Relaxed structures: Pm-3m RuAl(110) on Im-3m W(110)

6 cells of RuAl(110) on 11 of W(110), with [1-11] along [1-13]; the film is strained by +1.5% and +1.5% in the plane and −0.9% along its normal. The learned potential PET-MAD placed the film on the substrate, for up to three pairs of terminations. DFT then relaxed up to 6 Å on each side of the interface, with the rest of the substrate held and the rest of the film rigid, and the same atoms of each slab alone.

The strained slab of Pm-3m RuAl(110) alone (36 Al and 36 Ru atoms), relaxed in r2SCAN+rVV10:
72
Lattice="0.9119 5.1584 0 -14.5901 2.5792 0 0 0 24" pbc="T T F"
Al -5.527 1.841 6.843
Ru -2.943 2.277 6.807
Al -0.36 2.699 6.843
Al -12.815 3.138 6.843
Ru -10.232 3.56 6.807
Al -7.647 3.996 6.843
Ru -5.064 4.42 6.808
Al -2.48 4.857 6.843
Ru 0.104 5.278 6.808
Ru -12.366 5.717 6.808
Al -9.782 6.139 6.842
Ru -7.198 6.575 6.808
Al -1.877 1.198 8.865
Al -9.172 2.488 8.868
Ru -6.588 2.917 8.9
Al -4.004 3.347 8.868
Ru -1.42 3.777 8.9
Ru -13.883 4.207 8.9
Al -11.299 4.637 8.866
Ru -8.716 5.067 8.9
Al -6.132 5.497 8.866
Ru -3.549 5.926 8.9
Al -13.427 6.786 8.869
Ru -10.843 7.216 8.9
Ru -2.939 2.273 10.95
Ru -10.235 3.563 10.95
Ru -5.068 4.423 10.95
Ru 0.099 5.283 10.95
Ru -12.362 5.712 10.95
Ru -7.195 6.572 10.95
Al -5.523 1.844 10.964
Al -0.356 2.704 10.964
Al -12.819 3.133 10.964
Al -7.651 3.993 10.964
Al -2.484 4.853 10.964
Al -9.778 6.143 10.964
Al -1.876 1.199 13.03
Al -9.171 2.488 13.03
Ru -6.587 2.919 13.047
Al -4.004 3.348 13.03
Ru -1.419 3.779 13.047
Ru -13.882 4.209 13.047
Al -11.299 4.638 13.03
Ru -8.714 5.068 13.047
Al -6.132 5.497 13.03
Ru -3.547 5.928 13.047
Al -13.427 6.787 13.03
Ru -10.842 7.218 13.047
Al -5.525 1.842 15.128
Ru -2.941 2.272 15.092
Al -0.357 2.702 15.128
Al -12.82 3.131 15.128
Ru -10.236 3.561 15.092
Al -7.653 3.991 15.128
Ru -5.068 4.421 15.092
Al -2.485 4.851 15.128
Ru 0.099 5.281 15.092
Ru -12.364 5.71 15.092
Al -9.78 6.141 15.128
Ru -7.196 6.57 15.092
Al -1.878 1.196 17.139
Al -9.173 2.486 17.139
Al -4.005 3.346 17.139
Al -11.3 4.635 17.139
Al -6.133 5.495 17.139
Al -13.428 6.785 17.139
Ru -6.588 2.915 17.168
Ru -1.42 3.775 17.168
Ru -13.883 4.205 17.168
Ru -8.715 5.065 17.168
Ru -3.548 5.924 17.168
Ru -10.843 7.214 17.168
